Relaxed structures: F-43m CuI(100) on Cmc21 Al4CO4(010)

6 cells of CuI(100) on 2 of Al4CO4(010), with [010] along [100]; the film is strained by +1.1% and −4.2% in the plane and +2.5% along its normal. The learned potential PET-MAD placed the film on the substrate, for up to three pairs of terminations. DFT then relaxed up to 6 Å on each side of the interface, with the rest of the substrate held and the rest of the film rigid, and the same atoms of each slab alone.

The interface (80 Al, 20 C, 42 Cu, 42 I and 80 O atoms), relaxed in r2SCAN+rVV10:
264
Lattice="5.7319 0 0 0 18.1464 0 0 0 57.6" pbc="T T F"
O 2.862 0.694 7.057
O 2.862 9.767 7.057
C 5.728 2.744 7.57
C 5.728 11.818 7.57
Al 1.529 1.727 7.835
Al 4.195 1.728 7.835
Al 1.529 10.8 7.835
Al 4.195 10.801 7.835
Al 2.863 8.577 8.511
Al 2.863 17.65 8.511
O 2.862 2.646 8.666
O 2.862 11.72 8.666
O 1.36 0.247 8.938
O 4.367 0.248 8.937
Al 0.001 4.031 8.877
O 1.36 9.32 8.938
O 4.367 9.321 8.937
Al 0.001 13.104 8.877
O 2.864 7.087 9.487
O 2.864 16.16 9.487
O 1.375 4.737 9.778
O 4.356 4.735 9.779
O 1.375 13.81 9.778
O 4.356 13.808 9.779
Al 5.729 9.025 9.946
Al 5.729 18.098 9.946
Al 2.865 3.7 10.055
Al 2.865 12.773 10.055
Al 1.549 6.362 10.562
Al 4.18 6.361 10.562
Al 1.549 15.436 10.562
Al 4.18 15.434 10.562
O 5.731 1.394 10.997
C 5.729 7.387 10.962
O 5.731 10.467 10.997
C 5.729 16.46 10.962
C 2.865 2.945 11.85
O 2.864 5.92 11.77
C 2.865 12.019 11.85
O 2.864 14.994 11.77
Al 1.32 1.898 12.141
Al 4.411 1.9 12.142
Al 1.32 10.971 12.141
Al 4.411 10.973 12.142
Al 0 8.337 12.662
Al 0 17.41 12.662
O 1.462 0.299 12.966
O 4.27 0.299 12.966
O 0 2.708 13.029
Al 2.866 4.527 13.007
O 1.462 9.372 12.966
O 4.27 9.372 12.966
O 0 11.781 13.029
Al 2.866 13.601 13.007
O 0 7.245 14.023
Al 2.866 9.064 14.044
O 0 16.318 14.023
Al 2.866 18.137 14.044
O 1.462 4.835 14.086
O 4.27 4.835 14.086
O 1.462 13.909 14.086
O 4.27 13.909 14.086
Al 0 3.8 14.389
Al 0 12.874 14.389
Al 1.311 6.432 14.927
Al 4.421 6.432 14.927
Al 1.311 15.505 14.927
Al 4.421 15.505 14.927
O 2.866 1.405 15.174
C 2.866 7.48 15.182
O 2.866 10.479 15.174
C 2.866 16.553 15.182
C 0 2.943 16.119
O 0 5.942 16.127
C 0 12.017 16.119
O 0 15.015 16.127
Al 1.555 1.895 16.375
Al 4.177 1.895 16.375
Al 1.555 10.968 16.375
Al 4.177 10.968 16.375
Al 2.866 8.337 16.912
Al 2.866 17.41 16.912
O 1.404 0.299 17.216
O 4.327 0.299 17.216
O 1.404 9.372 17.216
O 4.327 9.372 17.216
O 2.866 2.708 17.279
Al 0 4.527 17.257
O 2.866 11.781 17.279
Al 0 13.601 17.257
O 1.404 4.835 18.336
O 4.327 4.835 18.336
O 2.866 7.245 18.273
Al 0 9.064 18.294
O 1.404 13.909 18.336
O 4.327 13.909 18.336
O 2.866 16.318 18.273
Al 0 18.137 18.294
Al 2.866 3.8 18.639
Al 2.866 12.874 18.639
Al 1.555 6.432 19.177
Al 4.177 6.432 19.177
Al 1.555 15.505 19.177
Al 4.177 15.505 19.177
O 0 1.405 19.424
C 0 7.48 19.432
O 0 10.479 19.424
C 0 16.553 19.432
C 2.866 2.943 20.369
O 2.866 5.942 20.377
C 2.866 12.017 20.369
O 2.866 15.015 20.377
Al 1.311 1.895 20.625
Al 4.421 1.895 20.625
Al 1.311 10.968 20.625
Al 4.421 10.968 20.625
Al 0 8.337 21.162
Al 0 17.41 21.162
O 1.462 0.299 21.466
O 4.27 0.299 21.466
O 0 2.708 21.529
Al 2.866 4.527 21.507
O 1.462 9.372 21.466
O 4.27 9.372 21.466
O 0 11.781 21.529
Al 2.866 13.601 21.507
O 0 7.245 22.523
Al 2.866 9.064 22.544
O 0 16.318 22.523
Al 2.866 18.137 22.544
O 1.462 4.835 22.586
O 4.27 4.835 22.586
O 1.462 13.909 22.586
O 4.27 13.909 22.586
Al 0.001 3.803 22.874
Al 5.73 12.851 22.888
Al 1.315 6.439 23.425
Al 4.416 6.438 23.426
Al 1.317 15.501 23.417
Al 4.421 15.499 23.423
O 2.872 1.381 23.714
C 2.865 7.486 23.708
C 2.869 16.558 23.722
O 2.859 10.438 23.783
C 0.008 2.884 24.572
O 0 5.925 24.593
C 5.718 11.943 24.586
O 0.01 15.019 24.586
Al 1.569 1.892 24.901
Al 4.174 1.895 24.903
Al 1.537 10.911 24.988
Al 4.174 10.905 25
Al 2.865 8.275 25.497
Al 2.862 17.376 25.477
Al 5.72 13.551 25.645
Al 0.018 4.481 25.655
O 1.391 0.284 25.763
O 4.334 0.285 25.775
O 2.871 2.699 25.83
O 1.377 9.302 25.82
O 4.353 9.289 25.814
O 2.847 11.688 25.98
O 1.407 13.91 26.616
O 4.284 13.997 26.566
O 4.392 4.726 26.72
O 1.367 4.784 26.721
Al 0 17.848 26.67
O 2.887 7.096 26.79
Al 0.005 8.943 26.933
O 2.833 16.349 26.906
Al 2.862 3.932 27.141
Al 2.893 13.041 27.1
Al 1.523 15.368 27.644
Al 1.583 6.282 27.728
Al 4.209 6.251 27.687
Al 4.145 15.397 27.671
C 5.707 16.455 27.902
C 0.015 7.319 28.067
I 5.445 11.481 28.344
O 2.917 5.326 28.585
O 2.837 14.389 28.568
I 2.522 2.063 28.965
Cu 4.66 8.394 29.288
I 2.51 9.509 29.304
Cu 0.073 16.066 29.723
Cu 1.005 7.495 29.961
Cu 1.804 14.194 30.311
Cu 2.985 4.227 30.358
I 5.259 3.154 31.708
I 2.672 12.195 31.729
Cu 2.029 2.399 31.779
I 2.374 6.214 31.816
I 2.653 17.993 31.842
I 5.414 9.117 31.91
I 5.604 15.037 31.913
Cu 1.139 4.454 33.248
Cu 3.927 1.56 33.288
Cu 1.197 10.719 33.273
Cu 3.995 7.612 33.365
Cu 1.135 16.718 33.425
Cu 3.85 13.543 33.457
I 5.433 0.06 34.9
I 2.567 3.084 34.9
I 5.433 6.109 34.9
I 2.567 9.133 34.9
I 5.433 12.157 34.9
I 2.567 15.182 34.9
Cu 1.134 1.572 36.434
Cu 4 4.596 36.434
Cu 1.134 7.621 36.434
Cu 4 10.645 36.434
Cu 1.134 13.669 36.434
Cu 4 16.694 36.434
I 2.567 0.06 37.968
I 5.433 3.084 37.968
I 2.567 6.109 37.968
I 5.433 9.133 37.968
I 2.567 12.157 37.968
I 5.433 15.182 37.968
Cu 4 1.572 39.501
Cu 1.134 4.596 39.501
Cu 4 7.621 39.501
Cu 1.134 10.645 39.501
Cu 4 13.669 39.501
Cu 1.134 16.694 39.501
I 5.433 0.06 41.035
I 2.567 3.084 41.035
I 5.433 6.109 41.035
I 2.567 9.133 41.035
I 5.433 12.157 41.035
I 2.567 15.182 41.035
Cu 1.134 1.572 42.569
Cu 4 4.596 42.569
Cu 1.134 7.621 42.569
Cu 4 10.645 42.569
Cu 1.134 13.669 42.569
Cu 4 16.694 42.569
I 2.567 0.06 44.103
I 5.433 3.084 44.103
I 2.567 6.109 44.103
I 5.433 9.133 44.103
I 2.567 12.157 44.103
I 5.433 15.182 44.103
Cu 3.992 1.595 45.638
Cu 1.144 4.567 45.637
Cu 3.992 7.643 45.638
Cu 1.144 10.616 45.637
Cu 3.992 13.692 45.638
Cu 1.144 16.665 45.637
I 5.436 0.06 47.144
I 5.436 6.109 47.144
I 5.436 12.158 47.144
I 2.571 3.087 47.213
I 2.571 9.136 47.213
I 2.571 15.185 47.213
Cu 1.686 1.017 48.457
Cu 3.451 5.159 48.452
Cu 1.686 7.066 48.457
Cu 3.451 11.208 48.452
Cu 1.686 13.115 48.457
Cu 3.451 17.257 48.452
I 2.568 0.056 50.563
I 2.568 6.105 50.563
I 2.568 12.154 50.563

The strained slab of F-43m CuI(100) alone (42 Cu and 42 I atoms), relaxed in r2SCAN+rVV10:
84
Lattice="5.7319 0 0 0 18.1464 0 0 0 35.84" pbc="T T F"
I 2.553 3.077 6.86
I 2.553 9.123 6.864
I 2.551 15.175 6.86
Cu 1.668 2.125 8.964
Cu 3.433 4.029 8.968
Cu 1.663 8.169 8.962
Cu 3.43 10.076 8.971
Cu 1.665 14.221 8.961
Cu 3.433 16.127 8.966
I 2.553 0.057 10.205
I 2.553 6.104 10.206
I 2.554 12.154 10.207
I 5.418 3.078 10.277
I 5.417 9.125 10.278
I 5.419 15.175 10.277
Cu 3.978 1.537 11.782
Cu 1.132 4.614 11.78
Cu 3.978 7.585 11.783
Cu 1.133 10.664 11.779
Cu 3.98 13.635 11.784
Cu 1.133 16.713 11.78
I 5.422 0.053 13.317
I 2.556 3.078 13.317
I 5.422 6.102 13.317
I 2.556 9.127 13.317
I 5.422 12.151 13.317
I 2.556 15.175 13.317
Cu 1.123 1.565 14.851
Cu 3.989 4.59 14.851
Cu 1.123 7.614 14.851
Cu 3.989 10.639 14.851
Cu 1.123 13.663 14.851
Cu 3.989 16.687 14.851
I 2.556 0.053 16.384
I 5.422 3.078 16.384
I 2.556 6.102 16.384
I 5.422 9.127 16.384
I 2.556 12.151 16.384
I 5.422 15.175 16.384
Cu 3.989 1.565 17.918
Cu 1.123 4.59 17.918
Cu 3.989 7.614 17.918
Cu 1.123 10.639 17.918
Cu 3.989 13.663 17.918
Cu 1.123 16.687 17.918
I 5.422 0.053 19.452
I 2.556 3.078 19.452
I 5.422 6.102 19.452
I 2.556 9.127 19.452
I 5.422 12.151 19.452
I 2.556 15.175 19.452
Cu 1.123 1.565 20.986
Cu 3.989 4.59 20.986
Cu 1.123 7.614 20.986
Cu 3.989 10.639 20.986
Cu 1.123 13.663 20.986
Cu 3.989 16.687 20.986
I 2.556 0.053 22.52
I 5.422 3.078 22.52
I 2.556 6.102 22.52
I 5.422 9.127 22.52
I 2.556 12.151 22.52
I 5.422 15.175 22.52
Cu 3.982 1.588 24.054
Cu 1.133 4.561 24.054
Cu 3.982 7.637 24.054
Cu 1.133 10.61 24.054
Cu 3.982 13.686 24.054
Cu 1.133 16.659 24.054
I 5.426 0.054 25.561
I 2.56 3.081 25.63
I 5.426 6.103 25.561
I 2.56 9.13 25.63
I 5.426 12.152 25.561
I 2.56 15.178 25.63
Cu 1.676 1.011 26.874
Cu 3.44 5.153 26.869
Cu 1.676 7.059 26.874
Cu 3.44 11.202 26.869
Cu 1.676 13.108 26.874
Cu 3.44 17.25 26.869
I 2.558 0.05 28.98
I 2.558 6.099 28.98
I 2.558 12.148 28.98

The interface (80 Al, 20 C, 42 Cu, 42 I and 80 O atoms), relaxed in r2SCAN+rVV10:
264
Lattice="5.7319 0 0 0 18.1464 0 0 0 56" pbc="T T F"
O 2.862 0.694 6.881
O 2.862 9.767 6.881
C 5.728 2.744 7.395
C 5.728 11.818 7.395
Al 1.529 1.727 7.66
Al 4.195 1.728 7.659
Al 1.529 10.8 7.66
Al 4.195 10.801 7.659
Al 2.863 8.577 8.335
Al 2.863 17.65 8.335
O 2.862 2.646 8.49
O 2.862 11.72 8.49
Al 0.001 4.031 8.702
Al 0.001 13.104 8.702
O 1.36 0.247 8.762
O 4.367 0.248 8.761
O 1.36 9.32 8.762
O 4.367 9.321 8.761
O 2.864 7.087 9.312
O 2.864 16.16 9.312
O 1.375 4.737 9.602
O 4.356 4.735 9.604
O 1.375 13.81 9.602
O 4.356 13.808 9.604
Al 5.729 9.025 9.77
Al 5.729 18.098 9.77
Al 2.865 3.7 9.879
Al 2.865 12.773 9.879
Al 1.549 6.362 10.386
Al 4.18 6.361 10.386
Al 1.549 15.436 10.386
Al 4.18 15.434 10.386
O 5.731 1.394 10.821
C 5.729 7.387 10.786
O 5.731 10.467 10.821
C 5.729 16.46 10.786
O 2.864 5.92 11.594
O 2.864 14.994 11.594
C 2.865 2.945 11.674
C 2.865 12.019 11.674
Al 1.32 1.898 11.966
Al 4.411 1.9 11.967
Al 1.32 10.971 11.966
Al 4.411 10.973 11.967
Al 0 8.337 12.486
Al 0 17.41 12.486
O 1.462 0.299 12.79
O 4.27 0.299 12.79
Al 2.866 4.527 12.831
O 1.462 9.372 12.79
O 4.27 9.372 12.79
Al 2.866 13.601 12.831
O 0 2.708 12.853
O 0 11.781 12.853
O 0 7.245 13.847
O 0 16.318 13.847
O 1.462 4.835 13.91
O 4.27 4.835 13.91
Al 2.866 9.064 13.869
O 1.462 13.909 13.91
O 4.27 13.909 13.91
Al 2.866 18.137 13.869
Al 0 3.8 14.214
Al 0 12.874 14.214
Al 1.311 6.432 14.751
Al 4.421 6.432 14.751
Al 1.311 15.505 14.751
Al 4.421 15.505 14.751
O 2.866 1.405 14.999
C 2.866 7.48 15.007
O 2.866 10.479 14.999
C 2.866 16.553 15.007
C 0 2.943 15.944
C 0 12.017 15.944
O 0 5.942 15.951
O 0 15.015 15.951
Al 1.555 1.895 16.199
Al 4.177 1.895 16.199
Al 1.555 10.968 16.199
Al 4.177 10.968 16.199
Al 2.866 8.337 16.736
Al 2.866 17.41 16.736
O 1.404 0.299 17.04
O 4.327 0.299 17.04
O 1.404 9.372 17.04
O 4.327 9.372 17.04
O 2.866 2.708 17.103
Al 0 4.527 17.081
O 2.866 11.781 17.103
Al 0 13.601 17.081
O 2.866 7.245 18.097
Al 0 9.064 18.119
O 2.866 16.318 18.097
Al 0 18.137 18.119
O 1.404 4.835 18.16
O 4.327 4.835 18.16
O 1.404 13.909 18.16
O 4.327 13.909 18.16
Al 2.866 3.8 18.464
Al 2.866 12.874 18.464
Al 1.555 6.432 19.001
Al 4.177 6.432 19.001
Al 1.555 15.505 19.001
Al 4.177 15.505 19.001
O 0 1.405 19.249
O 0 10.479 19.249
C 0 7.48 19.257
C 0 16.553 19.257
C 2.866 2.943 20.194
O 2.866 5.942 20.201
C 2.866 12.017 20.194
O 2.866 15.015 20.201
Al 1.311 1.895 20.449
Al 4.421 1.895 20.449
Al 1.311 10.968 20.449
Al 4.421 10.968 20.449
Al 0 8.337 20.986
Al 0 17.41 20.986
O 1.462 0.299 21.29
O 4.27 0.299 21.29
Al 2.866 4.527 21.331
O 1.462 9.372 21.29
O 4.27 9.372 21.29
Al 2.866 13.601 21.331
O 0 2.708 21.353
O 0 11.781 21.353
O 0 7.245 22.347
O 0 16.318 22.347
O 1.462 4.835 22.41
O 4.27 4.835 22.41
Al 2.866 9.064 22.369
O 1.462 13.909 22.41
O 4.27 13.909 22.41
Al 2.866 18.137 22.369
Al 5.729 3.783 22.723
Al 0.004 12.856 22.703
Al 4.404 6.438 23.232
Al 1.332 15.513 23.223
Al 4.429 15.499 23.248
Al 1.301 6.426 23.254
C 2.852 7.476 23.54
C 2.88 16.561 23.529
O 2.852 1.4 23.613
O 2.882 10.466 23.566
O 5.695 5.933 24.409
C 0.032 11.895 24.383
O 0.039 14.994 24.372
C 5.706 2.884 24.452
Al 1.54 1.864 24.827
Al 4.155 1.858 24.835
Al 1.582 10.889 24.789
Al 4.199 10.895 24.772
Al 2.861 8.222 25.342
Al 2.877 17.329 25.319
Al 0.078 13.527 25.392
Al 5.656 4.511 25.499
O 1.399 0.234 25.611
O 4.356 0.235 25.619
O 1.386 9.279 25.592
O 4.337 9.274 25.561
O 2.841 2.607 25.89
O 2.901 11.594 25.853
O 4.399 13.836 26.306
O 1.424 13.793 26.433
O 1.319 4.827 26.48
Al 5.708 8.71 26.517
Al 0.02 17.711 26.497
O 4.33 4.794 26.611
O 2.833 7.173 26.749
O 2.937 16.226 26.664
Al 2.948 13.051 26.849
Al 2.792 4.025 26.977
Al 4.269 15.273 27.431
Al 1.65 15.26 27.51
Al 1.472 6.307 27.557
Al 4.119 6.28 27.7
C 0.085 16.303 27.666
C 5.667 7.351 27.799
O 3.017 14.243 28.223
O 2.714 5.271 28.421
Cu 5.717 8.846 29.045
Cu 0.377 15.939 29.551
I 4.939 11.072 30.099
I 2.015 2.183 30.172
Cu 1.86 4.827 30.386
I 2.229 8.168 30.519
I 5.006 5.105 30.583
I 4.517 17.488 30.809
I 1.709 14.338 30.956
Cu 0.596 0.781 31.939
Cu 3.366 3.581 31.956
Cu 0.792 6.654 31.978
Cu 3.642 9.797 32.008
Cu 0.345 12.452 32.082
Cu 3.342 15.786 32.325
I 4.832 2.184 33.585
I 2.048 5.111 33.629
I 4.941 8.142 33.555
I 2.027 11.148 33.553
I 4.814 14.182 33.655
I 1.847 17.402 33.671
Cu 3.404 0.631 35.135
Cu 0.538 3.655 35.135
Cu 3.404 6.679 35.135
Cu 0.538 9.704 35.135
Cu 3.404 12.728 35.135
Cu 0.538 15.753 35.135
I 1.971 2.143 36.669
I 4.837 5.167 36.669
I 1.971 8.192 36.669
I 4.837 11.216 36.669
I 1.971 14.241 36.669
I 4.837 17.265 36.669
Cu 0.538 0.631 38.203
Cu 3.404 3.655 38.203
Cu 0.538 6.679 38.203
Cu 3.404 9.704 38.203
Cu 0.538 12.728 38.203
Cu 3.404 15.753 38.203
I 4.837 2.143 39.737
I 1.971 5.167 39.737
I 4.837 8.192 39.737
I 1.971 11.216 39.737
I 4.837 14.241 39.737
I 1.971 17.265 39.737
Cu 3.404 0.631 41.271
Cu 0.538 3.655 41.271
Cu 3.404 6.679 41.271
Cu 0.538 9.704 41.271
Cu 3.404 12.728 41.271
Cu 0.538 15.753 41.271
I 1.971 2.143 42.804
I 4.837 5.167 42.804
I 1.971 8.192 42.804
I 4.837 11.216 42.804
I 1.971 14.241 42.804
I 4.837 17.265 42.804
Cu 0.538 0.631 44.338
Cu 3.404 3.655 44.338
Cu 0.538 6.679 44.338
Cu 3.404 9.704 44.338
Cu 0.538 12.728 44.338
Cu 3.404 15.753 44.338
I 4.832 2.126 45.848
I 4.832 8.175 45.848
I 4.832 14.224 45.848
I 1.97 5.151 45.895
I 1.97 11.199 45.895
I 1.97 17.248 45.895
Cu 3.4 0.594 47.543
Cu 0.565 3.564 47.533
Cu 3.4 6.643 47.543
Cu 0.565 9.613 47.533
Cu 3.4 12.691 47.543
Cu 0.565 15.662 47.533
Cu 0.057 1.161 48.192
Cu 0.057 7.21 48.192
Cu 0.057 13.259 48.192
I 4.81 5.063 49.037
I 4.81 11.111 49.037
I 4.81 17.16 49.037
I 2.137 2.229 49.094
I 2.137 8.278 49.094
I 2.137 14.327 49.094

The strained slab of F-43m CuI(100) alone (42 Cu and 42 I atoms), relaxed in r2SCAN+rVV10:
84
Lattice="5.7319 0 0 0 18.1464 0 0 0 32" pbc="T T F"
I 2.131 2.058 6.645
I 2.126 8.108 6.648
I 2.126 14.161 6.645
I 4.813 5.27 6.69
I 4.81 11.318 6.693
I 4.814 17.367 6.69
Cu 0.043 3.114 7.538
Cu 0.037 9.162 7.544
Cu 0.038 15.212 7.541
Cu 0.566 0.703 8.201
Cu 3.389 3.702 8.186
Cu 0.565 6.751 8.202
Cu 3.386 9.751 8.186
Cu 0.566 12.799 8.2
Cu 3.388 15.801 8.184
I 1.971 5.187 9.843
I 1.97 11.237 9.843
I 1.972 17.284 9.843
I 4.834 2.163 9.889
I 4.834 8.213 9.888
I 4.834 14.261 9.889
Cu 3.408 0.634 11.397
Cu 0.542 3.658 11.397
Cu 3.408 6.683 11.397
Cu 0.542 9.707 11.397
Cu 3.408 12.732 11.397
Cu 0.542 15.756 11.397
I 1.975 2.146 12.931
I 4.841 5.171 12.931
I 1.975 8.195 12.931
I 4.841 11.219 12.931
I 1.975 14.244 12.931
I 4.841 17.268 12.931
Cu 0.542 0.634 14.465
Cu 3.408 3.658 14.465
Cu 0.542 6.683 14.465
Cu 3.408 9.707 14.465
Cu 0.542 12.732 14.465
Cu 3.408 15.756 14.465
I 4.841 2.146 15.998
I 1.975 5.171 15.998
I 4.841 8.195 15.998
I 1.975 11.219 15.998
I 4.841 14.244 15.998
I 1.975 17.268 15.998
Cu 3.408 0.634 17.532
Cu 0.542 3.658 17.532
Cu 3.408 6.683 17.532
Cu 0.542 9.707 17.532
Cu 3.408 12.732 17.532
Cu 0.542 15.756 17.532
I 1.975 2.146 19.066
I 4.841 5.171 19.066
I 1.975 8.195 19.066
I 4.841 11.219 19.066
I 1.975 14.244 19.066
I 4.841 17.268 19.066
Cu 0.542 0.634 20.6
Cu 3.408 3.658 20.6
Cu 0.542 6.683 20.6
Cu 3.408 9.707 20.6
Cu 0.542 12.732 20.6
Cu 3.408 15.756 20.6
I 4.836 2.129 22.109
I 4.836 8.178 22.109
I 4.836 14.227 22.109
I 1.974 5.154 22.157
I 1.974 11.203 22.157
I 1.974 17.251 22.157
Cu 3.404 0.597 23.805
Cu 0.568 3.567 23.795
Cu 3.404 6.646 23.805
Cu 0.568 9.616 23.795
Cu 3.404 12.694 23.805
Cu 0.568 15.665 23.795
Cu 0.061 1.165 24.454
Cu 0.061 7.213 24.454
Cu 0.061 13.262 24.454
I 4.814 5.066 25.299
I 4.814 11.115 25.299
I 4.814 17.164 25.299
I 2.14 2.233 25.355
I 2.14 8.281 25.355
I 2.14 14.33 25.355
